Relaxed surfaces of NiBi2Pb (Pnma)

Miller indices refer to the conventional cell with roughly a = 8.9 Å, b = 4.1 Å, c = 11.5 Å. A slab's termination, or an adsorbate's site, needn't be the most stable one. Unless it was free, the lattice is the bulk crystal's, which may come from another functional.

A (101) slab with H added as an adsorbate (32 Bi, 1 H, 16 Ni and 16 Pb atoms), relaxed in r2SCAN with the first 32 atoms held:
65
Lattice="8.1068 0 0 0 14.8773 0 0 0 28.4146" pbc="T T F"
Pb 3.04 3.675 5.954
Pb 7.093 3.675 5.954
Bi 1.013 11.797 7.249
Bi 5.067 11.797 7.249
Bi 1.013 5.856 7.391
Bi 5.067 5.856 7.391
Pb 3.04 9.135 7.578
Pb 7.093 9.135 7.578
Bi 1.013 2.649 8.34
Bi 5.067 2.649 8.34
Ni 3.04 4.455 8.538
Ni 7.093 4.455 8.538
Bi 3.04 14.12 8.624
Bi 7.093 14.12 8.624
Ni 3.04 11.425 9.037
Ni 7.093 11.425 9.037
Ni 1.013 12.744 9.822
Ni 5.067 12.744 9.822
Ni 1.013 4.895 9.986
Ni 5.067 4.895 9.986
Bi 3.04 6.677 10.141
Bi 7.093 6.677 10.141
Bi 1.013 10.016 10.102
Bi 5.067 10.016 10.102
Bi 3.04 3.476 11.074
Bi 7.093 3.476 11.074
Pb 1.013 0.226 11.184
Pb 5.067 0.226 11.184
Bi 3.04 12.439 11.587
Bi 7.093 12.439 11.587
Pb 1.013 5.693 12.653
Pb 5.067 5.693 12.653
Pb 2.943 9.208 13.265
Pb 7.191 9.208 13.265
Bi 1.013 2.491 14.343
Bi 5.067 2.504 14.339
Bi 5.067 11.342 14.734
Pb 3.075 14.697 14.72
Pb 7.058 14.697 14.72
Bi 1.013 11.408 14.868
Bi 1.013 8.185 15.814
Bi 5.067 8.202 15.803
Bi 3.043 4.897 15.873
Bi 7.09 4.897 15.873
Ni 3.019 9.992 15.944
Ni 7.115 9.992 15.944
Ni 3.043 2.166 16.1
Ni 7.09 2.166 16.1
Ni 1.013 3.469 16.896
Ni 5.067 3.473 16.917
Bi 1.013 0.772 17.283
Bi 5.067 0.769 17.288
Ni 5.067 10.54 17.302
Ni 1.013 10.381 17.513
Bi 3.052 12.299 17.506
Bi 7.082 12.299 17.506
Pb 1.013 5.745 18.379
Pb 5.067 5.708 18.451
Bi 3.221 8.981 18.452
Bi 6.913 8.981 18.452
Bi 3.021 3.053 18.688
Bi 7.113 3.053 18.688
H 1.013 9.806 18.955
Pb 5.067 11.289 19.91
Pb 1.013 11.693 19.92

A (101) slab with H added as an adsorbate (32 Bi, 1 H, 16 Ni and 16 Pb atoms), relaxed in r2SCAN with the first 32 atoms held:
65
Lattice="8.1068 0 0 0 14.8773 0 0 0 28.4146" pbc="T T F"
Pb 3.04 3.675 5.954
Pb 7.093 3.675 5.954
Bi 1.013 11.797 7.249
Bi 5.067 11.797 7.249
Bi 1.013 5.856 7.391
Bi 5.067 5.856 7.391
Pb 3.04 9.135 7.578
Pb 7.093 9.135 7.578
Bi 1.013 2.649 8.34
Bi 5.067 2.649 8.34
Ni 3.04 4.455 8.538
Ni 7.093 4.455 8.538
Bi 3.04 14.12 8.624
Bi 7.093 14.12 8.624
Ni 3.04 11.425 9.037
Ni 7.093 11.425 9.037
Ni 1.013 12.744 9.822
Ni 5.067 12.744 9.822
Ni 1.013 4.895 9.986
Ni 5.067 4.895 9.986
Bi 3.04 6.677 10.141
Bi 7.093 6.677 10.141
Bi 1.013 10.016 10.102
Bi 5.067 10.016 10.102
Bi 3.04 3.476 11.074
Bi 7.093 3.476 11.074
Pb 1.013 0.226 11.184
Pb 5.067 0.226 11.184
Bi 3.04 12.439 11.587
Bi 7.093 12.439 11.587
Pb 1.013 5.693 12.653
Pb 5.067 5.693 12.653
Pb 7.08 9.241 13.244
Pb 2.95 9.177 13.252
Bi 0.954 2.513 14.365
Bi 5.002 2.489 14.368
Bi 1.004 11.454 14.799
Bi 5.014 11.478 14.807
Pb 2.947 14.731 14.756
Pb 7.038 14.725 14.76
Bi 2.973 4.947 15.849
Bi 0.972 8.272 15.782
Bi 5.008 8.27 15.796
Bi 7.028 4.947 15.857
Ni 2.988 10.051 15.897
Ni 7.064 10.06 15.893
Ni 2.974 2.213 16.132
Ni 7.03 2.211 16.131
Ni 0.948 3.529 16.911
Ni 4.999 3.532 16.904
Bi 0.952 0.833 17.327
Bi 4.997 0.833 17.32
Ni 5.018 10.505 17.325
Ni 0.957 10.542 17.398
Bi 6.965 12.342 17.406
Bi 2.987 12.28 17.601
Pb 0.946 5.822 18.366
Pb 4.995 5.827 18.367
Bi 3.006 9.142 18.498
Bi 7.047 9.165 18.521
Bi 2.976 3.161 18.701
Bi 7.022 3.167 18.697
Pb 5.136 11.374 19.917
Pb 0.909 11.418 20.076
H 1.683 9.784 20.675

A (101) slab (32 Bi, 16 Ni and 16 Pb atoms), relaxed in r2SCAN with the first 32 atoms held:
64
Lattice="8.1068 0 0 0 14.8773 0 0 0 28.4146" pbc="T T F"
Pb 3.04 3.675 5.954
Pb 7.093 3.675 5.954
Bi 1.013 11.797 7.249
Bi 5.067 11.797 7.249
Bi 1.013 5.856 7.391
Bi 5.067 5.856 7.391
Pb 3.04 9.135 7.578
Pb 7.093 9.135 7.578
Bi 1.013 2.649 8.34
Bi 5.067 2.649 8.34
Ni 3.04 4.455 8.538
Ni 7.093 4.455 8.538
Bi 3.04 14.12 8.624
Bi 7.093 14.12 8.624
Ni 3.04 11.425 9.037
Ni 7.093 11.425 9.037
Ni 1.013 12.744 9.822
Ni 5.067 12.744 9.822
Ni 1.013 4.895 9.986
Ni 5.067 4.895 9.986
Bi 3.04 6.677 10.141
Bi 7.093 6.677 10.141
Bi 1.013 10.016 10.102
Bi 5.067 10.016 10.102
Bi 3.04 3.476 11.074
Bi 7.093 3.476 11.074
Pb 1.013 0.226 11.184
Pb 5.067 0.226 11.184
Bi 3.04 12.439 11.587
Bi 7.093 12.439 11.587
Pb 1.013 5.693 12.653
Pb 5.067 5.693 12.653
Pb 3.043 9.192 13.262
Pb 7.09 9.192 13.262
Bi 1.013 2.503 14.346
Bi 5.067 2.502 14.346
Pb 3.042 14.718 14.746
Pb 7.091 14.718 14.746
Bi 1.013 11.426 14.795
Bi 5.067 11.427 14.795
Bi 3.04 4.932 15.836
Bi 7.094 4.932 15.836
Bi 1.013 8.249 15.782
Bi 5.067 8.246 15.791
Ni 3.041 10.036 15.917
Ni 7.093 10.036 15.917
Ni 3.04 2.205 16.111
Ni 7.093 2.205 16.111
Ni 1.013 3.519 16.891
Ni 5.067 3.518 16.894
Bi 1.013 0.824 17.304
Bi 5.067 0.822 17.303
Ni 1.013 10.499 17.354
Ni 5.067 10.5 17.354
Bi 3.039 12.307 17.514
Bi 7.095 12.307 17.514
Pb 1.013 5.816 18.351
Pb 5.067 5.817 18.352
Bi 3.041 9.122 18.525
Bi 7.093 9.122 18.525
Bi 3.038 3.153 18.681
Bi 7.095 3.153 18.681
Pb 1.013 11.329 19.926
Pb 5.067 11.331 19.924
